Relaxed structures from a DFT study of a free-standing (0001) film of 8 cation layers cut from α (corundum, R-3c) Al2O3; indexed on a 4.8 × 4.8 × 13.0 Å cell, at -2% biaxial strain, bare

They can include metastable forms, forms that only their symmetry keeps from distorting, and reference structures, such as a clean host or a free molecule. Many lattices were held, and may come from another functional. Learned potentials proposed many of the starting structures, and made any amorphous part.

A bulk crystal (Al2O3), relaxed in r2SCAN+rVV10 with the lattice of the film's plane held:
{"group": "R-3c", "cell": {"a": 4.655, "c": 13.091}, "sites": [["Al", "12c", 0, 0, 0.1493], ["O", "18e", 0, 0.3076, 0.75]]}

A film (16 Al and 24 O atoms), relaxed in r2SCAN+rVV10:
40
Lattice="4.6546 0 0 2.3273 4.031 0 0 0 29.7" pbc="T T F"
Al 0.011 0.007 7.01
O 1.672 0.046 7.212
O 3.801 1.427 7.212
O 1.541 2.581 7.212
Al 4.665 2.695 8.125
Al 2.338 1.351 8.375
O 5.394 1.438 9.386
O 3.213 2.692 9.386
O 5.389 3.954 9.386
Al 0.01 0.007 10.278
Al 4.665 2.695 10.71
O 1.443 0.003 11.58
O 3.953 1.25 11.58
O 1.618 2.8 11.58
Al 2.338 1.351 12.437
Al 0.01 0.007 12.903
O 3.053 0.112 13.76
O 0.907 1.351 13.76
O 3.053 2.59 13.76
Al 4.665 2.695 14.623
Al 2.338 1.351 15.077
O 3.949 1.456 15.94
O 6.096 2.695 15.94
O 3.949 3.934 15.94
Al 0.01 0.007 16.798
Al 4.665 2.695 17.264
O 3.232 0.012 18.12
O 0.73 1.246 18.12
O 3.05 2.796 18.12
Al 2.337 1.351 18.99
Al 0.01 0.007 19.423
O 1.613 0.092 20.314
O 3.79 1.354 20.314
O 1.609 2.608 20.314
Al 4.665 2.695 21.325
Al 2.337 1.351 21.575
O 5.462 1.465 22.488
O 3.201 2.619 22.488
O 5.331 4 22.488
Al 0.01 0.007 22.69
